Relaxed structures from a DFT study of cyclo[C(CHCH2)CHCH(O)CHCHCH] adsorbed on Mo(111)

They can include metastable forms and reference structures, such as a clean host or a free molecule. Learned potentials proposed many of the starting structures, and made any amorphous part.

A slab (C8H8Mo84O), relaxed in rev-vdW-DF2 with the first 42 atoms held:
101
Lattice="11.7814 0 0 -5.8907 10.203 0 0 0 25" pbc="T T F"
Mo 9.257 0.486 6
Mo 1.683 1.943 6
Mo 5.891 3.401 6
Mo -1.683 4.859 6
Mo 2.525 6.316 6
Mo 6.732 7.774 6
Mo -0.841 9.231 6
Mo 6.732 0.972 6.909
Mo -0.841 2.429 6.909
Mo 3.366 3.887 6.909
Mo 7.574 5.344 6.909
Mo 0 6.802 6.909
Mo 4.208 8.26 6.909
Mo -3.366 9.717 6.909
Mo 0 0 7.818
Mo 4.208 1.458 7.818
Mo 8.415 2.915 7.818
Mo 0.842 4.373 7.818
Mo 5.049 5.83 7.818
Mo -2.525 7.288 7.818
Mo 1.683 8.745 7.818
Mo 9.257 0.486 8.727
Mo 1.683 1.943 8.727
Mo 5.891 3.401 8.727
Mo -1.683 4.859 8.727
Mo 2.525 6.316 8.727
Mo 6.732 7.774 8.727
Mo -0.841 9.231 8.727
Mo 6.732 0.972 9.636
Mo -0.841 2.429 9.636
Mo 3.366 3.887 9.636
Mo 7.574 5.344 9.636
Mo 0 6.802 9.636
Mo 4.208 8.26 9.636
Mo -3.366 9.717 9.636
Mo 0 0 10.545
Mo 4.208 1.458 10.545
Mo 8.415 2.915 10.545
Mo 0.842 4.373 10.545
Mo 5.049 5.83 10.545
Mo -2.525 7.288 10.545
Mo 1.683 8.745 10.545
Mo 9.26 0.489 11.46
Mo 1.68 1.943 11.469
Mo 5.89 3.399 11.463
Mo -1.675 4.863 11.474
Mo 2.524 6.309 11.462
Mo 6.734 7.767 11.47
Mo -0.851 9.232 11.462
Mo 6.732 0.967 12.367
Mo -0.832 2.43 12.397
Mo 3.375 3.871 12.372
Mo 7.582 5.344 12.389
Mo -0.01 6.799 12.386
Mo 4.205 8.258 12.377
Mo -3.382 9.71 12.388
Mo 4.196 1.459 13.293
Mo 8.423 2.916 13.293
Mo 0.842 4.37 13.313
Mo 5.04 5.836 13.289
Mo -2.494 7.296 13.316
Mo 1.681 8.737 13.256
Mo 5.862 10.168 13.293
Mo 2.498 6.322 14.133
Mo 9.262 0.479 14.188
Mo 1.665 1.923 14.24
Mo -0.849 9.24 14.216
Mo 5.869 3.419 14.255
Mo -1.677 4.882 14.275
Mo 6.717 7.763 14.251
Mo 6.732 0.977 14.99
Mo -0.832 2.423 15.043
Mo 7.619 5.333 15.017
Mo -3.407 9.715 15.03
Mo 3.36 3.857 15.077
Mo 0.06 6.788 15.179
Mo 4.182 8.231 15.185
Mo 4.211 1.398 15.747
Mo 8.406 2.916 15.731
Mo 0.88 4.402 15.818
Mo 5.133 5.774 15.756
Mo -2.547 7.319 15.759
Mo 1.64 8.895 15.793
Mo 11.702 0.025 15.87
O 2.617 4.402 17.025
C 3.611 6.699 17.165
C 1.07 6.2 17.363
C 3.325 8.143 17.421
C 2.506 5.728 17.609
C 4.542 8.972 17.574
H 9.604 0.781 17.747
C 0.876 7.623 17.678
C 10.521 0.187 17.796
H 4.542 6.452 17.768
H 5.397 8.387 17.944
C 2 8.497 17.904
H 0.361 5.575 17.951
H -0.07 7.927 18.132
H 1.857 9.435 18.45
H 11.244 0.528 18.549
H 2.634 5.583 18.704

A slab (C8H8Mo84O), relaxed in rev-vdW-DF2 with the first 42 atoms held:
101
Lattice="11.7814 0 0 -5.8907 10.203 0 0 0 25" pbc="T T F"
Mo 9.257 0.486 6
Mo 1.683 1.943 6
Mo 5.891 3.401 6
Mo -1.683 4.859 6
Mo 2.525 6.316 6
Mo 6.732 7.774 6
Mo -0.841 9.231 6
Mo 6.732 0.972 6.909
Mo -0.841 2.429 6.909
Mo 3.366 3.887 6.909
Mo 7.574 5.344 6.909
Mo 0 6.802 6.909
Mo 4.208 8.26 6.909
Mo -3.366 9.717 6.909
Mo 0 0 7.818
Mo 4.208 1.458 7.818
Mo 8.415 2.915 7.818
Mo 0.842 4.373 7.818
Mo 5.049 5.83 7.818
Mo -2.525 7.288 7.818
Mo 1.683 8.745 7.818
Mo 9.257 0.486 8.727
Mo 1.683 1.943 8.727
Mo 5.891 3.401 8.727
Mo -1.683 4.859 8.727
Mo 2.525 6.316 8.727
Mo 6.732 7.774 8.727
Mo -0.841 9.231 8.727
Mo 6.732 0.972 9.636
Mo -0.841 2.429 9.636
Mo 3.366 3.887 9.636
Mo 7.574 5.344 9.636
Mo 0 6.802 9.636
Mo 4.208 8.26 9.636
Mo -3.366 9.717 9.636
Mo 0 0 10.545
Mo 4.208 1.458 10.545
Mo 8.415 2.915 10.545
Mo 0.842 4.373 10.545
Mo 5.049 5.83 10.545
Mo -2.525 7.288 10.545
Mo 1.683 8.745 10.545
Mo 9.252 0.484 11.475
Mo 1.687 1.947 11.465
Mo 5.891 3.397 11.47
Mo -1.686 4.853 11.47
Mo 2.526 6.314 11.459
Mo 6.734 7.779 11.459
Mo -0.836 9.238 11.471
Mo 7.583 5.334 12.343
Mo 6.737 0.971 12.385
Mo -0.857 2.428 12.408
Mo 3.374 3.88 12.39
Mo -0.003 6.799 12.383
Mo 4.199 8.253 12.386
Mo -3.361 9.729 12.384
Mo 11.769 0.006 13.301
Mo 4.235 1.458 13.329
Mo 8.38 2.888 13.309
Mo 0.839 4.365 13.297
Mo 5.071 5.828 13.3
Mo -2.545 7.274 13.296
Mo 1.678 8.754 13.301
Mo 1.663 1.947 14.247
Mo 5.911 3.405 14.215
Mo -1.716 4.826 14.23
Mo 2.533 6.282 14.229
Mo 6.72 7.796 14.18
Mo -0.862 9.223 14.235
Mo 9.232 0.515 14.261
Mo -0.852 2.429 15.043
Mo 3.387 3.9 15.024
Mo 7.564 5.372 15.049
Mo -0.028 6.794 14.999
Mo 4.193 8.23 15.012
Mo -3.371 9.723 15.021
Mo 6.688 0.884 15.214
Mo 0.016 0.004 15.739
Mo 0.869 4.384 15.74
Mo 4.125 1.482 15.806
Mo 5.082 5.906 15.806
Mo -2.54 7.328 15.753
Mo 1.676 8.643 15.777
Mo 8.354 3.03 15.956
O 6.921 5.885 17.015
H 5.542 3.687 17.243
C 6.143 1.161 17.383
C 0.808 9.996 17.362
C 6.598 3.583 17.535
H 0.056 9.222 17.601
H 5.125 1.261 17.842
C 7.048 2.269 17.759
C 8.752 4.524 17.822
H -2.329 5.368 17.83
C 7.289 4.832 17.97
H 1.721 9.865 17.977
C 8.437 2.093 18.08
C 9.265 3.246 18.126
H 8.865 1.113 18.276
H -1.447 3.12 18.306
H 6.988 5.236 18.961

A slab (C8H8Mo84O), relaxed in rev-vdW-DF2 with the first 42 atoms held:
101
Lattice="11.7814 0 0 -5.8907 10.203 0 0 0 25" pbc="T T F"
Mo 9.257 0.486 6
Mo 1.683 1.943 6
Mo 5.891 3.401 6
Mo -1.683 4.859 6
Mo 2.525 6.316 6
Mo 6.732 7.774 6
Mo -0.841 9.231 6
Mo 6.732 0.972 6.909
Mo -0.841 2.429 6.909
Mo 3.366 3.887 6.909
Mo 7.574 5.344 6.909
Mo 0 6.802 6.909
Mo 4.208 8.26 6.909
Mo -3.366 9.717 6.909
Mo 0 0 7.818
Mo 4.208 1.458 7.818
Mo 8.415 2.915 7.818
Mo 0.842 4.373 7.818
Mo 5.049 5.83 7.818
Mo -2.525 7.288 7.818
Mo 1.683 8.745 7.818
Mo 9.257 0.486 8.727
Mo 1.683 1.943 8.727
Mo 5.891 3.401 8.727
Mo -1.683 4.859 8.727
Mo 2.525 6.316 8.727
Mo 6.732 7.774 8.727
Mo -0.841 9.231 8.727
Mo 6.732 0.972 9.636
Mo -0.841 2.429 9.636
Mo 3.366 3.887 9.636
Mo 7.574 5.344 9.636
Mo 0 6.802 9.636
Mo 4.208 8.26 9.636
Mo -3.366 9.717 9.636
Mo 0 0 10.545
Mo 4.208 1.458 10.545
Mo 8.415 2.915 10.545
Mo 0.842 4.373 10.545
Mo 5.049 5.83 10.545
Mo -2.525 7.288 10.545
Mo 1.683 8.745 10.545
Mo 9.26 0.489 11.466
Mo 1.685 1.939 11.467
Mo 5.892 3.399 11.47
Mo -1.69 4.861 11.467
Mo 2.526 6.314 11.46
Mo 6.729 7.775 11.469
Mo -0.85 9.226 11.464
Mo 6.74 0.977 12.379
Mo -0.836 2.426 12.386
Mo 3.361 3.881 12.389
Mo 7.568 5.345 12.39
Mo 0.001 6.785 12.378
Mo 4.197 8.259 12.389
Mo -3.383 9.701 12.392
Mo 4.205 1.462 13.29
Mo 8.408 2.902 13.299
Mo 0.82 4.4 13.263
Mo 5.036 5.834 13.298
Mo -2.517 7.278 13.306
Mo 1.662 8.717 13.262
Mo -5.882 10.198 13.303
Mo -0.809 9.214 14.114
Mo 9.229 0.464 14.249
Mo -1.689 4.864 14.248
Mo 2.494 6.325 14.214
Mo 1.695 1.936 14.253
Mo 5.88 3.401 14.268
Mo 6.732 7.787 14.284
Mo -0.829 2.431 15.013
Mo 3.349 3.915 15.034
Mo 7.545 5.325 15.021
Mo 4.16 8.259 15.028
Mo 6.747 0.949 15.074
Mo -3.356 9.714 15.102
Mo -0.02 6.801 15.212
Mo 11.746 0.003 15.748
Mo 4.191 1.496 15.748
Mo 8.444 2.925 15.742
Mo 5.053 5.854 15.742
Mo 0.881 4.303 15.824
Mo -2.628 7.231 15.785
Mo 1.705 8.779 15.911
O -2.123 10.042 16.933
C -0.935 7.869 17.242
C 0.317 10.054 17.381
C 0.387 7.258 17.538
H 6.169 0.944 17.57
C 0.383 5.795 17.593
C -1.034 9.353 17.595
H -0.605 5.378 17.837
H -1.718 7.281 17.816
C 1.511 4.953 17.868
H 2.505 5.394 17.966
C 1.477 8.019 18.095
C 1.437 9.433 18.052
H 1.338 4.073 18.499
H 2.247 10.03 18.474
H 2.303 7.491 18.57
H -1.28 9.43 18.676

A slab (C8H8Mo84O), relaxed in rev-vdW-DF2 with the first 42 atoms held:
101
Lattice="11.7814 0 0 -5.8907 10.203 0 0 0 25" pbc="T T F"
Mo 9.257 0.486 6
Mo 1.683 1.943 6
Mo 5.891 3.401 6
Mo -1.683 4.859 6
Mo 2.525 6.316 6
Mo 6.732 7.774 6
Mo -0.841 9.231 6
Mo 6.732 0.972 6.909
Mo -0.841 2.429 6.909
Mo 3.366 3.887 6.909
Mo 7.574 5.344 6.909
Mo 0 6.802 6.909
Mo 4.208 8.26 6.909
Mo -3.366 9.717 6.909
Mo 0 0 7.818
Mo 4.208 1.458 7.818
Mo 8.415 2.915 7.818
Mo 0.842 4.373 7.818
Mo 5.049 5.83 7.818
Mo -2.525 7.288 7.818
Mo 1.683 8.745 7.818
Mo 9.257 0.486 8.727
Mo 1.683 1.943 8.727
Mo 5.891 3.401 8.727
Mo -1.683 4.859 8.727
Mo 2.525 6.316 8.727
Mo 6.732 7.774 8.727
Mo -0.841 9.231 8.727
Mo 6.732 0.972 9.636
Mo -0.841 2.429 9.636
Mo 3.366 3.887 9.636
Mo 7.574 5.344 9.636
Mo 0 6.802 9.636
Mo 4.208 8.26 9.636
Mo -3.366 9.717 9.636
Mo 0 0 10.545
Mo 4.208 1.458 10.545
Mo 8.415 2.915 10.545
Mo 0.842 4.373 10.545
Mo 5.049 5.83 10.545
Mo -2.525 7.288 10.545
Mo 1.683 8.745 10.545
Mo 9.255 0.493 11.476
Mo 1.68 1.944 11.464
Mo 5.896 3.401 11.463
Mo -1.682 4.858 11.474
Mo 2.523 6.313 11.467
Mo 6.731 7.776 11.471
Mo -0.844 9.232 11.461
Mo -3.374 9.719 12.339
Mo 6.741 0.978 12.388
Mo -0.849 2.419 12.378
Mo 3.36 3.881 12.378
Mo 7.585 5.342 12.393
Mo -0.002 6.788 12.394
Mo 4.209 8.262 12.401
Mo -0.011 0.028 13.29
Mo 4.195 1.444 13.297
Mo 8.43 2.916 13.318
Mo 0.818 4.343 13.328
Mo 5.052 5.819 13.293
Mo -2.534 7.319 13.312
Mo 1.677 8.741 13.298
Mo 1.661 1.902 14.191
Mo 5.868 3.39 14.241
Mo -1.682 4.877 14.241
Mo 2.511 6.311 14.243
Mo 6.725 7.793 14.219
Mo -0.835 9.233 14.196
Mo 9.281 0.484 14.261
Mo 6.734 0.981 15.018
Mo 3.346 3.864 15.01
Mo 7.6 5.371 15.022
Mo -0.027 6.798 15.038
Mo 4.181 8.221 15.018
Mo -3.359 9.718 15.058
Mo -0.877 2.469 15.203
Mo 5.037 5.767 15.732
Mo 1.655 8.732 15.738
Mo 4.255 1.477 15.761
Mo 8.37 2.964 15.802
Mo 0.922 4.393 15.805
Mo -2.51 7.357 15.822
Mo 5.919 10.089 15.907
O -2.88 9.205 17.043
H 2.255 1.554 17.411
C -0.222 2.679 17.364
C -1.656 3.064 17.353
C 1.474 0.79 17.561
H -1.815 4.127 17.59
C 0.147 1.29 17.738
H 6.838 7.645 17.714
H 0.48 3.444 17.793
C 6.644 8.721 17.77
C 10.895 0.325 17.994
H 9.47 2.428 17.982
C 5.335 9.153 18.023
C -3.952 9.612 17.973
H 9.86 0.622 18.137
H 4.532 8.421 18.149
H -3.48 9.536 18.976

A slab (C8H8Mo84O), relaxed in rev-vdW-DF2 with the first 42 atoms held:
101
Lattice="11.7814 0 0 -5.8907 10.203 0 0 0 25" pbc="T T F"
Mo 9.257 0.486 6
Mo 1.683 1.943 6
Mo 5.891 3.401 6
Mo -1.683 4.859 6
Mo 2.525 6.316 6
Mo 6.732 7.774 6
Mo -0.841 9.231 6
Mo 6.732 0.972 6.909
Mo -0.841 2.429 6.909
Mo 3.366 3.887 6.909
Mo 7.574 5.344 6.909
Mo 0 6.802 6.909
Mo 4.208 8.26 6.909
Mo -3.366 9.717 6.909
Mo 0 0 7.818
Mo 4.208 1.458 7.818
Mo 8.415 2.915 7.818
Mo 0.842 4.373 7.818
Mo 5.049 5.83 7.818
Mo -2.525 7.288 7.818
Mo 1.683 8.745 7.818
Mo 9.257 0.486 8.727
Mo 1.683 1.943 8.727
Mo 5.891 3.401 8.727
Mo -1.683 4.859 8.727
Mo 2.525 6.316 8.727
Mo 6.732 7.774 8.727
Mo -0.841 9.231 8.727
Mo 6.732 0.972 9.636
Mo -0.841 2.429 9.636
Mo 3.366 3.887 9.636
Mo 7.574 5.344 9.636
Mo 0 6.802 9.636
Mo 4.208 8.26 9.636
Mo -3.366 9.717 9.636
Mo 0 0 10.545
Mo 4.208 1.458 10.545
Mo 8.415 2.915 10.545
Mo 0.842 4.373 10.545
Mo 5.049 5.83 10.545
Mo -2.525 7.288 10.545
Mo 1.683 8.745 10.545
Mo 9.256 0.48 11.466
Mo 1.687 1.951 11.472
Mo 5.884 3.397 11.461
Mo -1.68 4.865 11.457
Mo 2.524 6.315 11.474
Mo 6.733 7.771 11.463
Mo -0.839 9.233 11.472
Mo 7.576 5.332 12.341
Mo 6.733 0.968 12.395
Mo -0.841 2.43 12.384
Mo 3.373 3.888 12.395
Mo -0.001 6.8 12.388
Mo 4.202 8.24 12.394
Mo -3.358 9.716 12.386
Mo 4.204 1.47 13.3
Mo 8.412 2.917 13.264
Mo 0.857 4.373 13.306
Mo 5.039 5.796 13.305
Mo -2.543 7.277 13.302
Mo 1.675 8.759 13.316
Mo 5.884 10.2 13.298
Mo 9.261 0.495 14.235
Mo 1.692 1.944 14.225
Mo 5.888 3.401 14.179
Mo -1.722 4.851 14.214
Mo 6.71 7.756 14.187
Mo 2.534 6.307 14.254
Mo -0.86 9.238 14.254
Mo -0.83 2.438 15.019
Mo 7.572 5.31 15.049
Mo -0.036 6.801 15.013
Mo 4.21 8.229 15.024
Mo -3.373 9.71 15.02
Mo 6.756 0.985 15.093
Mo 3.32 3.879 15.2
Mo 5.895 10.182 15.734
Mo 4.253 1.437 15.814
Mo 8.436 2.898 15.813
Mo 0.745 4.412 15.785
Mo -2.542 7.3 15.768
Mo 1.685 8.704 15.753
Mo 5.148 5.805 15.855
O 6.993 5.843 17.017
C 2.318 3.907 17.383
C 3.332 2.856 17.454
H 2.948 1.829 17.653
C 5.617 1.977 17.674
C 7.042 2.212 17.744
C 4.723 3.106 17.676
H 1.322 3.468 17.668
C 5.211 4.474 17.71
C 7.582 3.539 17.777
C 6.684 4.739 17.954
H 2.516 4.812 17.974
H 5.246 1.031 18.098
H 7.662 1.386 18.107
H 8.565 3.63 18.272
H 4.557 5.121 18.326
H 6.862 5.177 18.957
